Relaxed point defects in Zr3TiN4 (R-3m)

Each is one defect in a periodic cell, named by the atoms that it adds and removes. Nearby atoms may have rearranged, and its site needn't be the most stable one. Unless it was free, the lattice is the bulk crystal's, which may come from another functional.

One interstitial Cu atom (CuN36Ti9Zr27), relaxed in r2SCAN with the lattice free:
73
Lattice="4.8108 -0.9275 -10.4624 0 -9.271 -10.4628 0 -1.855 -20.9249" pbc="T T T"
N 3.223 -11.117 -35.398
N 4.81 -8.344 -35.422
Zr 3.227 -9.273 -34.066
N 1.605 -10.163 -32.712
N 3.194 -7.417 -32.733
N 4.791 -4.662 -32.716
Zr 1.605 -8.359 -31.381
Zr 3.224 -5.562 -31.399
N 4.803 -6.51 -30.062
N 3.201 -9.261 -30.036
Zr 1.605 -10.211 -28.663
Zr 4.792 -10.192 -28.733
Zr 3.224 -7.414 -28.667
N 1.605 -8.343 -27.356
N 3.225 -5.583 -27.367
Ti 4.801 -6.497 -26.173
Ti 3.56 -3.919 -26.233
Ti 0.029 -9.261 -26.139
Ti 3.182 -9.261 -26.139
Ti 1.605 -6.533 -26.148
N 1.605 -10.21 -24.97
N 3.212 -7.417 -24.959
N 4.798 -10.189 -24.935
N 1.605 -4.659 -24.942
Zr 1.605 -8.359 -23.641
Zr 4.794 -8.345 -23.603
Zr 0.013 -5.582 -23.604
Zr 3.198 -5.582 -23.604
Zr 1.605 -2.777 -23.367
N 0.011 -9.269 -22.274
N 3.199 -9.269 -22.274
N 1.605 -6.493 -22.271
N 3.23 -3.734 -22.254
Zr 0.001 -7.421 -20.945
Zr 3.21 -7.421 -20.945
Zr 1.605 -4.638 -20.901
Zr 4.798 -4.635 -20.937
Zr 3.219 -1.857 -20.925
N 1.605 -8.347 -19.58
N 3.219 -5.582 -19.6
N 1.605 -2.771 -19.58
Zr 3.229 -9.265 -18.27
Zr 1.605 -6.472 -18.275
Zr 0.011 -3.724 -18.27
Zr 3.2 -3.724 -18.27
Zr 4.797 -6.486 -18.204
N 0.002 -7.401 -16.908
N 3.209 -7.401 -16.908
N 4.796 -4.656 -16.904
N 1.605 -4.635 -16.916
N 0.02 -1.871 -16.907
N 3.191 -1.871 -16.907
Ti 1.605 -7.933 -15.763
Ti 4.462 -2.992 -15.771
Ti 3.221 -5.57 -15.711
Ti 1.605 -2.771 -15.706
N 1.605 -6.442 -14.477
N 0.043 -3.733 -14.474
N 3.168 -3.733 -14.474
Zr 1.605 -4.642 -13.175
Zr 0.009 -1.836 -13.144
Zr 3.201 -1.836 -13.144
N 0.017 -5.562 -11.808
N 1.605 -2.797 -11.81
Zr 1.605 -0.935 -10.461
Zr 4.802 -0.93 -10.463
N 0.009 -7.406 -9.111
N 1.605 -4.653 -9.12
N 0.011 -1.856 -9.109
N 3.2 -1.856 -9.109
Zr 1.605 -2.815 -7.8
N 1.605 -0.94 -6.694
Cu 1.605 -0.925 -4.837
